Relaxed point defects in ScGeS3 (R-3)

Each is one defect in a periodic cell, named by the atoms that it adds and removes. Nearby atoms may have rearranged, and its site needn't be the most stable one. Unless it was free, the lattice is the bulk crystal's, which may come from another functional.

Sc in place of one S atom (Ge10S29Sc11, charge -3), loosely relaxed in r2SCAN+rVV10:
50
Lattice="0 -7.2809 -6.3103 9.4581 -5.4606 0 -3.1527 -9.1011 6.3103" pbc="T T T"
Sc 6.309 -10.94 -6.272
S 2.132 -10.812 -4.86
S 5.222 -12.699 -4.742
S 8.278 -10.78 -4.74
S 4.993 -9.082 -4.668
Ge 0.435 -7.204 -4.671
S 8.453 -14.578 -4.649
Sc 3.025 -7.726 -3.383
Ge -0.054 -10.938 -2.171
Ge 2.988 -5.414 -1.811
S 4.217 -14.498 -1.586
S 1.225 -12.992 -1.57
S 7.357 -12.805 -1.638
S 4.117 -10.99 -1.563
S 1.362 -8.741 -1.641
S 7.043 -16.411 -1.515
S 7.371 -8.996 -1.537
S 0.655 -5.305 -1.505
S 4.518 -7.584 -1.399
Ge 3.11 -16.398 -1.206
Ge 6.311 -10.91 -1.103
Sc -0.039 -14.525 -0.202
Sc 6.243 -18.219 0.035
Sc 6.303 -14.592 -0.011
Sc 3.104 -12.762 0.043
Sc 0.011 -7.225 -0.017
Sc 3.196 -9.111 0.094
Sc -0.05 -3.555 0.066
Sc 6.385 -7.256 0.213
Ge -0.001 -10.936 0.413
Ge 3.155 -5.473 0.657
Ge 3.1 -16.376 1.135
Ge 6.28 -10.943 1.235
S -1.048 -12.771 1.409
S -1.038 -9.103 1.397
S 2.085 -10.936 1.457
S 2.077 -7.261 1.539
S 5.253 -16.344 1.669
S 1.853 -14.609 1.676
S 5.182 -12.85 1.654
S -0.988 -5.476 1.704
S 5.212 -9.063 1.782
S 1.177 -12.607 4.615
S 0.951 -9.098 4.559
S 4.178 -11.016 4.674
S -2.165 -10.948 4.676
S -2.145 -7.21 4.662
S 4.203 -14.57 4.936
Ge 6.412 -14.527 5.561
Sc -0.019 -10.982 6.016

Sc in place of one S atom (Ge10S29Sc11, charge +4, atomic moments summing to 0.6 μB), loosely relaxed in r2SCAN+rVV10:
50
Lattice="0 -7.2809 -6.3103 9.4581 -5.4606 0 -3.1527 -9.1011 6.3103" pbc="T T T"
S 2.089 -10.736 -4.877
S 5.032 -9.068 -4.875
S 8.398 -14.556 -4.824
S 8.353 -10.868 -4.823
S 5.354 -12.694 -4.684
Ge 0.301 -7.229 -4.74
Sc 3.172 -9.209 -3.129
S 1.162 -12.708 -1.767
S 7.224 -16.339 -1.718
S 7.416 -12.779 -1.676
S 7.351 -8.954 -1.713
S 0.901 -5.428 -1.7
S 4.193 -14.419 -1.65
S 4.108 -10.864 -1.552
S 1.12 -8.985 -1.613
S 4.176 -7.372 -1.629
Ge 3.128 -16.35 -1.25
Ge -0.074 -10.923 -1.222
Ge 6.399 -10.875 -1.162
Ge 3.055 -5.423 -1.24
Sc 0.027 -14.356 -0.301
Sc 6.266 -14.54 -0.056
Sc -0.096 -3.58 -0.104
Sc 6.26 -18.145 -0.025
Sc -0.061 -7.187 0.041
Sc 3.135 -12.748 0.074
Sc 6.328 -7.271 0.052
Sc 3.118 -9.069 0.276
Ge 3.132 -16.255 1.077
Ge -0.038 -10.869 1.115
Ge 3.22 -5.465 1.103
Ge 6.276 -10.892 1.174
S 1.878 -14.469 1.548
S -1.1 -12.815 1.504
S 5.286 -16.33 1.613
S 5.201 -12.793 1.613
S -1.135 -8.991 1.588
S -0.978 -5.39 1.604
S 2.131 -10.926 1.663
S 5.218 -8.988 1.686
S 2.016 -7.247 1.676
S 1.176 -12.79 4.458
S -2.122 -10.951 4.601
S 4.208 -10.969 4.632
S 0.925 -9.027 4.556
S 4.17 -14.579 4.724
S -2.135 -7.194 4.661
Ge 6.322 -14.536 5.289
Sc 0.087 -11.045 5.799
Sc 3.209 -12.775 6.241

Sc in place of one S atom (Ge10S29Sc11, charge -2, atomic moments summing to 0.5 μB), loosely relaxed in r2SCAN+rVV10:
50
Lattice="0 -7.2809 -6.3103 9.4581 -5.4606 0 -3.1527 -9.1011 6.3103" pbc="T T T"
Sc 6.316 -10.968 -6.286
S 2.142 -10.784 -4.87
S 5.225 -12.692 -4.748
S 8.309 -10.827 -4.705
S 5 -9.088 -4.679
Ge 0.361 -7.194 -4.685
S 8.435 -14.553 -4.622
Sc 3.018 -7.804 -3.345
Ge -0.06 -10.921 -2.166
Ge 2.971 -5.443 -1.822
S 4.219 -14.495 -1.589
S 1.235 -12.961 -1.592
S 7.351 -12.807 -1.629
S 4.113 -10.973 -1.573
S 1.353 -8.731 -1.628
S 7.04 -16.418 -1.513
S 7.369 -8.992 -1.517
S 0.649 -5.297 -1.503
S 4.518 -7.571 -1.403
Ge 3.116 -16.392 -1.2
Ge 6.305 -10.912 -1.099
Sc -0.013 -14.477 -0.245
Sc 6.265 -18.204 0.035
Sc 6.304 -14.595 0
Sc 3.12 -12.743 0.04
Sc -0.006 -7.216 0.005
Sc 3.191 -9.106 0.112
Sc -0.048 -3.554 0.069
Sc 6.368 -7.275 0.223
Ge -0.003 -10.909 0.419
Ge 3.155 -5.47 0.653
Ge 3.101 -16.367 1.135
Ge 6.273 -10.944 1.239
S -1.03 -12.77 1.394
S -1.044 -9.093 1.417
S 2.081 -10.929 1.461
S 2.074 -7.244 1.545
S 5.25 -16.367 1.683
S 1.84 -14.606 1.66
S 5.18 -12.855 1.661
S -0.994 -5.455 1.709
S 5.209 -9.059 1.79
S 1.201 -12.652 4.588
S 0.947 -9.103 4.559
S 4.18 -11.024 4.7
S -2.146 -10.947 4.671
S -2.147 -7.211 4.659
S 4.218 -14.591 4.914
Ge 6.403 -14.532 5.528
Sc 0.021 -11.028 5.968

Ge in place of one Sc atom (Ge11S30Sc9, charge +1), loosely relaxed in r2SCAN+rVV10:
50
Lattice="0 -7.2809 -6.3103 9.4581 -5.4606 0 -3.1527 -9.1011 6.3103" pbc="T T T"
Sc 3.161 -9.098 -6.28
Ge 0.005 -7.27 -5.152
S 8.38 -14.652 -4.7
S 5.309 -12.768 -4.68
S 8.336 -10.852 -4.689
S 2.029 -10.844 -4.673
S 5.227 -9.181 -4.684
S 2.192 -7.254 -4.688
S 7.257 -16.388 -1.635
S 4.227 -14.478 -1.627
S 1.121 -12.761 -1.61
S 7.523 -12.813 -1.604
S 4.155 -10.949 -1.609
S 7.398 -9.018 -1.641
S 1.031 -8.941 -1.596
S 4.253 -7.368 -1.621
S 0.905 -5.561 -1.601
Ge 3.145 -16.393 -1.157
Ge -0.018 -10.892 -1.161
Ge 6.356 -10.933 -1.179
Ge 3.121 -5.496 -1.159
Sc 6.301 -18.204 0.014
Sc 6.285 -14.571 -0.033
Sc -0.008 -14.546 -0.021
Sc 3.163 -12.743 0.045
Sc 3.17 -9.129 -0.025
Ge 0.023 -7.266 0.006
Sc 6.318 -7.273 0
Sc 6.282 -3.651 -0.019
Sc -0.002 -3.619 -0.029
Ge 3.157 -16.37 1.171
Ge 6.343 -10.964 1.159
Ge 0.022 -10.874 1.175
Ge 3.118 -5.462 1.171
S 5.36 -16.36 1.614
S 2.041 -14.486 1.635
S -1.079 -12.769 1.621
S 5.239 -12.838 1.637
S 2.208 -10.905 1.635
S 5.234 -9.062 1.597
S -1.044 -8.93 1.581
S 1.979 -7.367 1.588
S -0.898 -5.55 1.582
S 4.101 -14.567 4.675
S 1.035 -12.688 4.689
S -2.045 -10.998 4.679
S 4.245 -11.001 4.683
S 0.953 -9.098 4.696
S -2.077 -7.201 4.689
Ge 6.289 -14.568 5.142

Ge in place of one Sc atom (Ge11S30Sc9, charge -3), loosely relaxed in r2SCAN+rVV10:
50
Lattice="0 -7.2809 -6.3103 9.4581 -5.4606 0 -3.1527 -9.1011 6.3103" pbc="T T T"
S 8.28 -10.654 -4.839
S 2.406 -7.257 -4.839
S 5.354 -12.732 -4.706
S 2.065 -10.882 -4.707
S 5.22 -9.172 -4.728
Ge 0.014 -7.261 -4.171
S 7.322 -12.839 -1.762
S 1.167 -9.118 -1.775
S 7.28 -16.357 -1.673
S 4.249 -14.488 -1.65
S 1.128 -12.826 -1.658
S 7.395 -9.048 -1.706
S 4.243 -7.347 -1.689
S 0.996 -5.421 -1.724
S 4.123 -10.921 -1.649
Ge 3.144 -16.395 -1.214
Ge 0.018 -10.922 -1.226
Ge 6.324 -10.938 -1.225
Ge 3.154 -5.444 -1.218
Sc 3.139 -9.079 -0.084
Sc 0.001 -3.648 -0.05
Sc 6.314 -18.211 -0.028
Sc -0.001 -14.574 -0.047
Sc 6.34 -14.556 -0.045
Sc 3.166 -12.739 -0.035
Ge 0.002 -7.278 0.005
Sc 6.317 -7.288 -0.023
Ge 3.164 -16.386 1.119
Ge -0.021 -10.904 1.109
Ge 6.351 -10.915 1.109
Ge 3.171 -5.476 1.114
S 8.275 -7.525 1.441
S 2.184 -10.902 1.545
S 5.349 -16.309 1.573
S 2.124 -14.456 1.587
S -1.064 -12.812 1.594
S 5.241 -12.809 1.564
S 5.152 -9.077 1.559
S 2.141 -7.376 1.62
S -1.168 -9.104 1.68
S -0.962 -5.471 1.655
S 1.109 -12.653 4.65
S 4.263 -10.971 4.588
S 0.977 -9.11 4.599
S 4.181 -14.584 4.84
S -2.091 -10.935 4.834
S -2.089 -7.254 4.841
Ge 6.307 -14.571 5.832
Sc 3.19 -12.736 6.258
Sc -0.014 -10.905 6.282

Ge in place of one S atom (Ge11S29Sc10, charge +2), loosely relaxed in r2SCAN+rVV10:
50
Lattice="0 -7.2809 -6.3103 9.4581 -5.4606 0 -3.1527 -9.1011 6.3103" pbc="T T T"
S 5.113 -9.138 -4.867
S 8.435 -14.618 -4.758
S 2.088 -10.799 -4.834
S 8.341 -10.829 -4.792
S 5.356 -12.695 -4.646
Ge 0.34 -7.228 -4.613
Ge 3.027 -8.945 -3.215
S 1.131 -12.681 -1.773
S 7.201 -16.324 -1.688
S 4.174 -14.427 -1.656
S 7.354 -8.945 -1.683
S 7.371 -12.748 -1.648
S 4.041 -10.762 -1.641
S 0.924 -5.468 -1.644
S 1.058 -8.981 -1.501
S 4.251 -7.361 -1.545
Ge 3.118 -16.372 -1.245
Ge -0.104 -10.906 -1.181
Ge 6.312 -10.833 -1.188
Ge 3.091 -5.457 -1.193
Sc -0.004 -14.358 -0.33
Sc -0.068 -3.582 -0.086
Sc 6.255 -18.183 -0.019
Sc 6.239 -14.534 -0.046
Sc 3.118 -12.719 0.01
Sc -0.086 -7.201 0.071
Sc 6.386 -7.25 0.114
Sc 3.113 -9.051 0.237
Ge 3.115 -16.309 1.078
Ge 3.213 -5.463 1.142
Ge -0.065 -10.908 1.151
Ge 6.232 -10.88 1.155
S 1.882 -14.484 1.499
S -1.113 -12.857 1.538
S 5.274 -16.322 1.603
S 5.155 -12.787 1.593
S 2.121 -10.932 1.646
S -1.167 -9.02 1.614
S -1.031 -5.411 1.606
S 5.19 -8.992 1.714
S 2.012 -7.262 1.69
S 1.186 -12.814 4.481
S 4.209 -10.979 4.612
S 0.906 -9.061 4.582
S -2.083 -10.978 4.663
S -2.136 -7.179 4.673
S 4.261 -14.603 4.825
Ge 6.415 -14.543 5.566
Sc 0.09 -11.104 5.862
Sc 3.24 -12.789 6.258

Ge in place of one S atom (Ge11S29Sc10, charge +4), loosely relaxed in r2SCAN+rVV10:
50
Lattice="0 -7.2809 -6.3103 9.4581 -5.4606 0 -3.1527 -9.1011 6.3103" pbc="T T T"
Ge 8.961 -12.702 -5.338
S 2.092 -10.771 -4.875
S 5.127 -9.123 -4.888
S 5.343 -12.684 -4.671
S 8.269 -10.745 -4.655
S 8.369 -14.675 -4.605
Ge 3.101 -8.989 -3.159
S 1.187 -12.664 -1.782
S 7.237 -16.341 -1.693
S 4.205 -14.414 -1.67
S 7.386 -12.741 -1.655
S 4.057 -10.752 -1.655
S 7.36 -8.926 -1.654
S 0.935 -5.455 -1.688
S 1.077 -8.966 -1.516
S 4.268 -7.373 -1.516
Ge 3.151 -16.35 -1.261
Ge -0.056 -10.901 -1.171
Ge 6.325 -10.835 -1.187
Ge 3.097 -5.462 -1.197
Sc 0.097 -14.332 -0.323
Sc 6.267 -14.52 -0.064
Sc -0.051 -3.637 -0.098
Sc 6.274 -18.109 -0.039
Sc 3.157 -12.709 0.023
Sc -0.07 -7.207 0.061
Sc 6.314 -7.321 0.17
Sc 3.089 -9.049 0.265
Ge 3.133 -16.294 1.06
Ge 3.19 -5.465 1.135
Ge -0.037 -10.911 1.157
Ge 6.237 -10.888 1.158
S 1.923 -14.471 1.521
S -1.104 -12.875 1.5
S 5.293 -16.34 1.603
S 5.189 -12.803 1.609
S -1.147 -9.021 1.603
S -1.012 -5.368 1.59
S 2.139 -10.944 1.675
S 2 -7.252 1.711
S 5.176 -9.02 1.753
S 1.214 -12.826 4.473
S -2.03 -11.043 4.51
S 4.229 -10.982 4.618
S 0.927 -9.058 4.586
S -2.048 -7.103 4.555
S 4.37 -14.599 4.981
Ge -2.79 -9.078 5.075
Sc 0.147 -11.111 5.857
Sc 3.2 -12.729 6.269

Ge in place of one S atom (Ge11S29Sc10, charge +6), loosely relaxed in r2SCAN+rVV10:
50
Lattice="0 -7.2809 -6.3103 9.4581 -5.4606 0 -3.1527 -9.1011 6.3103" pbc="T T T"
Ge 8.965 -12.702 -5.315
S 5.109 -9.123 -4.872
S 2.078 -10.755 -4.835
S 8.347 -14.678 -4.597
S 5.338 -12.685 -4.647
S 8.241 -10.756 -4.628
Ge 3.127 -8.922 -3.176
S 1.17 -12.679 -1.772
S 7.228 -16.342 -1.661
S 4.089 -10.785 -1.652
S 4.213 -14.422 -1.63
S 7.359 -12.728 -1.61
Ge 6.316 -10.848 -1.638
S 7.334 -8.956 -1.635
S 0.917 -5.457 -1.633
S 1.08 -8.976 -1.499
S 4.255 -7.382 -1.467
Ge 3.134 -16.359 -1.243
Ge 3.095 -5.451 -1.178
Ge -0.06 -10.915 -1.142
Sc 0.082 -14.351 -0.287
Sc -0.003 -3.61 -0.074
Sc 6.269 -18.125 0.017
Sc 6.259 -14.589 -0.024
Sc 3.095 -12.735 0.015
Sc -0.022 -7.239 0.105
Sc 6.305 -7.279 0.188
Sc 3.05 -9.05 0.288
Ge 3.12 -16.287 1.08
Ge -0.049 -10.931 1.186
Ge 3.182 -5.444 1.155
S -1.113 -12.885 1.546
S 1.925 -14.461 1.551
S 5.202 -12.757 1.585
Ge 6.279 -10.893 1.64
S -1.15 -9.021 1.613
S -1.013 -5.371 1.631
S 5.274 -16.328 1.652
S 2.139 -10.953 1.679
S 2.01 -7.249 1.748
S 5.187 -9.031 1.768
S 1.206 -12.832 4.466
S -2.049 -11.054 4.513
S 4.236 -10.981 4.639
S 0.918 -9.054 4.585
S -2.066 -7.105 4.589
S 4.354 -14.621 4.981
Ge -2.81 -9.087 5.085
Sc 0.142 -11.105 5.843
Sc 3.184 -12.726 6.256

Ge in place of one S atom (Ge11S29Sc10, charge -2), loosely relaxed in r2SCAN+rVV10:
50
Lattice="0 -7.2809 -6.3103 9.4581 -5.4606 0 -3.1527 -9.1011 6.3103" pbc="T T T"
Ge 0.109 -7.255 -4.922
S 8.273 -14.629 -4.765
S 8.253 -10.841 -4.768
S 5.33 -12.735 -4.713
S 2.062 -10.776 -4.68
S 5.256 -9.191 -4.748
Ge 2.406 -7.286 -4.44
S 4.251 -14.475 -1.652
S 1.119 -12.784 -1.664
S 7.414 -12.808 -1.652
S 7.386 -9.019 -1.663
S 4.203 -7.345 -1.652
S 7.262 -16.402 -1.622
S 4.124 -10.926 -1.646
S 1.055 -9.028 -1.617
S 0.923 -5.447 -1.591
Ge 3.182 -16.41 -1.235
Ge 6.313 -10.913 -1.19
Ge 3.12 -5.452 -1.16
Ge -0.012 -10.936 -1.127
Sc 0.038 -14.587 -0.057
Sc 6.332 -18.27 0.029
Sc 6.305 -14.575 -0.043
Sc 3.153 -12.734 -0.01
Sc 3.13 -9.097 -0.034
Sc -0.009 -7.278 0.024
Sc 6.302 -7.262 -0.034
Sc -0.015 -3.577 0.006
Ge 3.194 -16.401 1.095
Ge 6.31 -10.909 1.139
Ge -0.023 -10.945 1.213
Ge 3.134 -5.421 1.174
S 5.374 -16.378 1.596
S 2.132 -14.494 1.571
S -1.042 -12.914 1.642
S 5.231 -12.813 1.594
S 2.202 -10.916 1.583
S -1.135 -9.005 1.594
S 5.172 -9.037 1.596
S 2.055 -7.375 1.587
S -0.964 -5.438 1.622
S 1.065 -12.686 4.62
S 4.295 -11.016 4.63
S 0.997 -9.11 4.621
S 4.096 -14.588 4.709
S -2.054 -11.006 4.692
S -2.041 -7.202 4.7
Ge 6.339 -14.567 5.331
Sc 3.143 -12.769 6.219
Sc 0.021 -10.912 6.252

Ge in place of one S atom (Ge11S29Sc10, charge +3, atomic moments summing to 0.7 μB), loosely relaxed in r2SCAN+rVV10:
50
Lattice="0 -7.2809 -6.3103 9.4581 -5.4606 0 -3.1527 -9.1011 6.3103" pbc="T T T"
S 2.085 -10.796 -4.816
S 8.326 -10.83 -4.753
S 5.147 -9.149 -4.847
Ge 0.259 -7.206 -4.815
S 8.432 -14.591 -4.734
S 5.357 -12.685 -4.662
Ge 3.084 -8.956 -3.191
S 7.211 -16.349 -1.677
S 7.369 -12.756 -1.666
S 1.108 -12.725 -1.735
S 4.039 -10.754 -1.657
S 7.365 -8.946 -1.66
S 0.914 -5.465 -1.662
S 4.188 -14.418 -1.639
S 1.065 -9 -1.504
S 4.256 -7.353 -1.53
Ge 3.135 -16.359 -1.231
Ge -0.095 -10.926 -1.16
Ge 6.313 -10.842 -1.206
Ge 3.079 -5.454 -1.186
Sc 0.011 -14.398 -0.249
Sc -0.062 -3.599 -0.059
Sc 6.245 -18.157 0.006
Sc 6.264 -14.526 -0.045
Sc 3.103 -12.721 0.029
Sc 6.367 -7.254 0.121
Sc -0.092 -7.223 0.063
Sc 3.108 -9.05 0.263
Ge 3.129 -16.308 1.094
Ge 6.227 -10.884 1.14
Ge 3.204 -5.465 1.148
Ge -0.054 -10.913 1.168
S 5.289 -16.319 1.614
S 1.895 -14.5 1.554
S -1.126 -12.86 1.559
S 5.156 -12.79 1.592
S -1.156 -9.025 1.633
S -1.035 -5.405 1.597
S 2.13 -10.933 1.672
S 5.202 -8.987 1.713
S 1.998 -7.259 1.694
S 1.162 -12.789 4.514
S -2.082 -10.966 4.633
S 4.218 -10.974 4.625
S 0.917 -9.06 4.604
S -2.118 -7.173 4.652
S 4.222 -14.595 4.756
Ge 6.385 -14.536 5.262
Sc 0.11 -11.07 5.916
Sc 3.23 -12.775 6.255

Ge in place of one S atom (Ge11S29Sc10, charge -1, atomic moments summing to 0.6 μB), loosely relaxed in r2SCAN+rVV10:
50
Lattice="0 -7.2809 -6.3103 9.4581 -5.4606 0 -3.1527 -9.1011 6.3103" pbc="T T T"
Ge 0.03 -7.291 -4.835
S 8.248 -14.668 -4.726
S 5.319 -12.737 -4.729
S 2.07 -10.8 -4.7
S 8.243 -10.833 -4.723
S 5.243 -9.184 -4.746
Ge 2.387 -7.309 -4.501
S 4.246 -14.477 -1.661
S 1.136 -12.775 -1.669
S 7.412 -12.808 -1.651
S 4.123 -10.921 -1.658
S 7.389 -9.012 -1.654
S 4.208 -7.357 -1.68
S 7.258 -16.412 -1.623
S 1.06 -9.016 -1.637
S 0.925 -5.442 -1.611
Ge 3.177 -16.399 -1.219
Ge -0.011 -10.925 -1.154
Ge 6.31 -10.912 -1.192
Ge 3.122 -5.462 -1.175
Sc 0.052 -14.541 -0.074
Sc 6.321 -18.249 0.049
Sc 6.301 -14.573 -0.044
Sc 3.172 -12.724 -0.013
Sc 3.136 -9.101 -0.041
Sc -0.008 -7.277 0.016
Sc 6.296 -7.258 -0.038
Sc -0.018 -3.597 0.005
Ge 3.183 -16.39 1.107
Ge 6.305 -10.907 1.136
Ge -0.011 -10.916 1.18
Ge 3.126 -5.445 1.157
S 5.364 -16.371 1.604
S 2.117 -14.483 1.575
S -1.033 -12.868 1.63
S 5.231 -12.814 1.595
S 2.201 -10.913 1.582
S -1.13 -9.004 1.6
S 5.172 -9.031 1.588
S 2.054 -7.382 1.589
S -0.966 -5.446 1.617
S 1.099 -12.709 4.606
S 4.292 -11.005 4.644
S 0.991 -9.103 4.619
S 4.185 -14.573 4.727
S -2.061 -10.988 4.694
S -2.063 -7.225 4.729
Ge 6.365 -14.577 5.401
Sc 3.156 -12.765 6.24
Sc 0.044 -10.961 6.217

S in place of one Sc atom (Ge10S31Sc9, charge +1), relaxed in r2SCAN+rVV10:
50
Lattice="0 -7.2809 -6.3103 9.4581 -5.4606 0 -3.1527 -9.1011 6.3103" pbc="T T T"
Sc 3.16 -9.08 -6.288
Ge 0.012 -7.256 -5.159
S 8.381 -14.633 -4.69
S 2.035 -10.826 -4.657
S 8.346 -10.836 -4.698
S 5.226 -9.165 -4.691
S 2.196 -7.241 -4.69
S 5.306 -12.769 -4.628
S 7.261 -16.373 -1.668
S 4.229 -14.474 -1.661
S 7.496 -12.804 -1.67
S 1.117 -12.747 -1.635
S 4.143 -10.93 -1.622
S 7.405 -9.002 -1.629
S 1.053 -8.917 -1.62
S 4.261 -7.365 -1.622
S 0.905 -5.574 -1.563
Ge 3.145 -16.385 -1.178
Ge -0.026 -10.879 -1.157
Ge 6.345 -10.912 -1.183
Ge 3.154 -5.503 -1.12
S 0.047 -7.249 -0.083
Sc 6.304 -18.191 -0.01
Sc 6.313 -14.564 -0.042
Sc -0.009 -14.54 -0.043
Sc 3.167 -12.74 0.012
Sc 3.172 -9.116 -0.009
Sc 6.309 -7.281 0.033
Sc -0.008 -3.608 0.001
Sc 6.283 -3.639 -0.008
Ge 3.158 -16.357 1.15
Ge 6.343 -10.963 1.143
Ge 0.009 -10.864 1.168
Ge 3.113 -5.451 1.211
S 5.359 -16.355 1.595
S 2.042 -14.474 1.613
S -1.081 -12.774 1.607
S 5.239 -12.838 1.616
S 2.2 -10.901 1.618
S 5.235 -9.066 1.619
S -1.075 -8.942 1.582
S 1.951 -7.355 1.577
S -0.888 -5.533 1.559
S 4.089 -14.571 4.698
S 1.028 -12.684 4.69
S -2.049 -10.997 4.681
S 4.237 -11.006 4.676
S 0.95 -9.095 4.677
S -2.083 -7.198 4.67
Ge 6.286 -14.564 5.134

S in place of one Sc atom (Ge10S31Sc9, charge +3), loosely relaxed in r2SCAN+rVV10:
50
Lattice="0 -7.2809 -6.3103 9.4581 -5.4606 0 -3.1527 -9.1011 6.3103" pbc="T T T"
Sc 3.168 -9.088 -6.26
Ge 0.013 -7.251 -5.163
S 8.366 -14.626 -4.686
S 2.021 -10.828 -4.662
S 8.363 -10.824 -4.69
S 5.229 -9.181 -4.677
S 2.187 -7.243 -4.651
S 5.334 -12.764 -4.607
S 7.323 -16.382 -1.671
S 4.249 -14.49 -1.656
S 7.463 -12.765 -1.696
S 1.101 -9.025 -1.66
S 7.394 -8.986 -1.653
S 1.086 -12.771 -1.599
S 4.103 -10.925 -1.61
S 4.244 -7.383 -1.633
Ge 0.033 -10.869 -1.533
S 0.865 -5.563 -1.5
Ge 6.316 -10.895 -1.285
Ge 3.15 -16.402 -1.17
Ge 3.216 -5.513 -1.056
Sc 6.261 -18.223 -0.032
Sc -0.009 -14.611 -0.024
Sc 6.323 -14.566 -0.033
Sc 3.19 -12.794 0.013
Sc 3.149 -9.1 -0.018
Sc 6.306 -7.275 0.018
S 0.018 -6.893 -0.023
Sc 6.296 -3.644 -0.006
Sc -0.009 -3.503 -0.035
Ge 6.255 -10.975 1.045
Ge 3.165 -16.382 1.156
Ge 3.141 -5.436 1.282
S -0.848 -5.559 1.469
S 5.372 -16.364 1.571
S 2.048 -14.489 1.608
S 5.243 -12.858 1.625
S -1.074 -12.784 1.581
Ge -0.02 -10.888 1.562
S 2.155 -10.924 1.614
S 5.231 -9.078 1.627
S -1.092 -9.039 1.631
S 1.976 -7.313 1.622
S 4.084 -14.571 4.685
S 1.021 -12.689 4.691
S -2.031 -10.98 4.669
S 4.242 -11.015 4.652
S 0.953 -9.105 4.678
S -2.064 -7.202 4.667
Ge 6.278 -14.557 5.127

S in place of one Sc atom (Ge10S31Sc9, charge -1), loosely relaxed in r2SCAN+rVV10:
50
Lattice="0 -7.2809 -6.3103 9.4581 -5.4606 0 -3.1527 -9.1011 6.3103" pbc="T T T"
Ge -0.021 -7.316 -5.181
S 2.032 -10.928 -4.756
S 8.347 -14.655 -4.685
S 5.313 -12.713 -4.749
S 8.338 -10.864 -4.731
S 5.21 -9.206 -4.727
S 2.174 -7.326 -4.715
S 1.201 -9.212 -1.863
S 0.996 -5.269 -1.947
S 7.602 -12.646 -1.757
S 4.269 -7.416 -1.699
S 4.155 -10.951 -1.591
S 7.389 -8.98 -1.628
S 7.266 -16.329 -1.503
S 4.334 -14.469 -1.543
S 1.126 -12.864 -1.549
Ge 3.196 -16.371 -1.172
Ge 0.051 -10.907 -1.16
Ge 3.211 -5.541 -1.188
Ge 6.304 -10.843 -1.079
S -0.175 -6.492 -0.685
Sc 6.345 -18.204 0.025
Sc 0.007 -14.595 -0.022
Sc 2.997 -9.072 -0.05
Sc 6.287 -7.29 0.032
Sc 3.116 -1.861 -0.014
Sc 3.18 -12.744 0.059
Sc -0.115 -3.855 0.096
Sc 6.408 -14.591 0.187
Ge 3.159 -16.402 1.155
Ge -0.014 -10.855 1.176
Ge 3.089 -5.576 1.159
Ge 6.379 -10.862 1.285
S 2.053 -14.523 1.641
S -1.047 -12.846 1.576
S 2.194 -10.921 1.629
S 5.106 -9.016 1.55
S 5.339 -16.409 1.673
S 5.254 -12.784 1.65
S 2.059 -7.4 1.673
S -1.136 -9.086 1.796
S -1.086 -5.19 2.083
S 1.061 -12.698 4.645
S 4.106 -14.577 4.674
S -2.092 -11.054 4.717
S 4.286 -10.988 4.673
S 0.997 -9.14 4.692
S -2.071 -7.228 4.704
Ge 6.304 -14.604 5.122
Sc 3.144 -12.744 6.246

S in place of one Sc atom (Ge10S31Sc9, charge -3), loosely relaxed in r2SCAN+rVV10:
50
Lattice="0 -7.2809 -6.3103 9.4581 -5.4606 0 -3.1527 -9.1011 6.3103" pbc="T T T"
Ge -0.048 -7.334 -5.145
S 5.267 -12.743 -4.865
S 8.342 -14.675 -4.679
S 2.066 -10.897 -4.734
S 8.336 -10.871 -4.702
S 5.215 -9.221 -4.684
S 2.167 -7.331 -4.725
S 1.138 -5.253 -2.132
S 7.128 -12.934 -1.864
S 1.172 -9.154 -1.806
S 4.274 -7.404 -1.687
S 7.361 -9.073 -1.627
S 7.259 -16.378 -1.526
S 4.245 -14.492 -1.55
S 1.093 -12.842 -1.52
S 4.117 -10.912 -1.497
Ge 3.216 -5.476 -1.288
Ge 0.033 -10.869 -1.152
Ge 3.144 -16.37 -1.141
Ge 6.348 -11.046 -1.12
S 0.289 -6.134 -0.453
Sc 6.304 -18.18 0.047
Sc -0.01 -14.579 -0.008
Sc 6.417 -14.471 0.023
Sc 3.007 -9.051 -0.01
Sc 6.295 -7.349 0
Sc -0.032 -3.819 -0.009
Sc 6.299 -3.676 -0.025
Sc 3.135 -1.873 0.015
Sc 3.174 -12.718 0.065
Ge 2.998 -5.59 1.062
Ge 3.151 -16.414 1.184
Ge 6.416 -10.901 1.226
Ge -0.044 -10.802 1.183
S 5.156 -9.053 1.543
S 5.329 -16.371 1.646
S -1.054 -12.823 1.554
S 5.224 -12.801 1.65
S 2.03 -14.526 1.653
S 2.162 -10.906 1.654
S -1.201 -9.081 1.807
S 2.262 -7.461 1.856
S -1.06 -5.268 2.029
S 4.123 -14.592 4.68
S 1.153 -12.641 4.676
S -2.056 -11.024 4.701
S 4.269 -10.976 4.703
S 0.951 -9.144 4.72
S -2.091 -7.213 4.735
Ge 6.312 -14.6 5.153
